Relaxed crystal structures

Lu2ScCoC4 (Immm), relaxed in r2SCAN:
{"group": "Immm", "cell": {"a": 3.519, "b": 4.406, "c": 12.272}, "sites": [["Lu", "4i", 0, 0, 0.3148], ["Sc", "2b", 0, 0.5, 0.5], ["Co", "2d", 0.5, 0, 0.5], ["C", "8l", 0, 0.1649, 0.1198]]}

ScTa2CoB4 (Immm), relaxed in r2SCAN:
{"group": "Immm", "cell": {"a": 3.469, "b": 4.534, "c": 11.708}, "sites": [["Ta", "4i", 0, 0, 0.3037], ["Sc", "2b", 0, 0.5, 0.5], ["Co", "2d", 0.5, 0, 0.5], ["B", "8l", 0, 0.1963, 0.1266]]}

Ta2VCoB4 (Amm2), relaxed in r2SCAN:
{"group": "Amm2", "cell": {"a": 6.061, "b": 3.194, "c": 8.252}, "sites": [["Ta", "4c", 0.2554, 0, 0.854], ["V", "2a", 0, 0, 0.1437], ["Co", "2b", 0.5, 0, 0.1412], ["B", "2a", 0, 0, 0.4424], ["B", "2b", 0.5, 0, 0.4567], ["B", "4c", 0.2473, 0, 0.5664]]}

Re4CoOs3 (Amm2), relaxed in r2SCAN:
{"group": "Amm2", "cell": {"a": 4.313, "b": 5.455, "c": 9.445}, "sites": [["Co", "2a", 0, 0, 0.1667], ["Os", "2a", 0, 0, 0.6637], ["Os", "2b", 0.5, 0, 0.3312], ["Os", "2b", 0.5, 0, 0.8363], ["Re", "4d", 0, 0.2458, 0.419], ["Re", "4e", 0.5, 0.244, 0.0871]]}

Re4CoOs2Ir (Amm2), relaxed in r2SCAN:
{"group": "Amm2", "cell": {"a": 4.313, "b": 5.43, "c": 9.463}, "sites": [["Co", "2a", 0, 0, 0.1667], ["Os", "2a", 0, 0, 0.6627], ["Os", "2b", 0.5, 0, 0.331], ["Ir", "2b", 0.5, 0, 0.8341], ["Re", "4d", 0, 0.2438, 0.4183], ["Re", "4e", 0.5, 0.2445, 0.0854]]}

Re2CoOs4Ir (Amm2), relaxed in r2SCAN:
{"group": "Amm2", "cell": {"a": 4.302, "b": 5.443, "c": 9.365}, "sites": [["Co", "2a", 0, 0, 0.1667], ["Re", "2a", 0, 0, 0.6632], ["Re", "2b", 0.5, 0, 0.3283], ["Ir", "2b", 0.5, 0, 0.8321], ["Os", "4d", 0, 0.2479, 0.4162], ["Os", "4e", 0.5, 0.2427, 0.084]]}

W2CoOs4Ir (Amm2), relaxed in r2SCAN:
{"group": "Amm2", "cell": {"a": 4.341, "b": 5.469, "c": 9.42}, "sites": [["Co", "2a", 0, 0, 0.1667], ["W", "2a", 0, 0, 0.6658], ["W", "2b", 0.5, 0, 0.3321], ["Ir", "2b", 0.5, 0, 0.8361], ["Os", "4d", 0, 0.2473, 0.4216], ["Os", "4e", 0.5, 0.2445, 0.086]]}

Re4CoOsIr2 (Amm2), relaxed in r2SCAN:
{"group": "Amm2", "cell": {"a": 4.309, "b": 5.427, "c": 9.504}, "sites": [["Co", "2a", 0, 0, 0.1667], ["Ir", "2a", 0, 0, 0.6679], ["Ir", "2b", 0.5, 0, 0.3302], ["Os", "2b", 0.5, 0, 0.8388], ["Re", "4d", 0, 0.2512, 0.4218], ["Re", "4e", 0.5, 0.2394, 0.0878]]}

Re2CoRuOs4 (Amm2), relaxed in r2SCAN:
{"group": "Amm2", "cell": {"a": 4.279, "b": 5.435, "c": 9.373}, "sites": [["Co", "2a", 0, 0, 0.1667], ["Re", "2a", 0, 0, 0.6643], ["Re", "2b", 0.5, 0, 0.3275], ["Ru", "2b", 0.5, 0, 0.8323], ["Os", "4d", 0, 0.2475, 0.4164], ["Os", "4e", 0.5, 0.2416, 0.0852]]}

ReIr (Pmma), no spin, relaxed in r2SCAN:
{"group": "Pmma", "cell": {"a": 4.366, "b": 2.722, "c": 4.811}, "sites": [["Ir", "2e", 0.25, 0, 0.3331], ["Re", "2f", 0.25, 0.5, 0.8367]]}

Ta2CoOsIr4 (P4/mmm), relaxed in r2SCAN:
{"group": "P4/mmm", "cell": {"a": 3.885, "c": 7.667}, "sites": [["Ta", "1a", 0, 0, 0], ["Ta", "1b", 0, 0, 0.5], ["Co", "1c", 0.5, 0.5, 0], ["Os", "1d", 0.5, 0.5, 0.5], ["Ir", "4i", 0, 0.5, 0.2449]]}
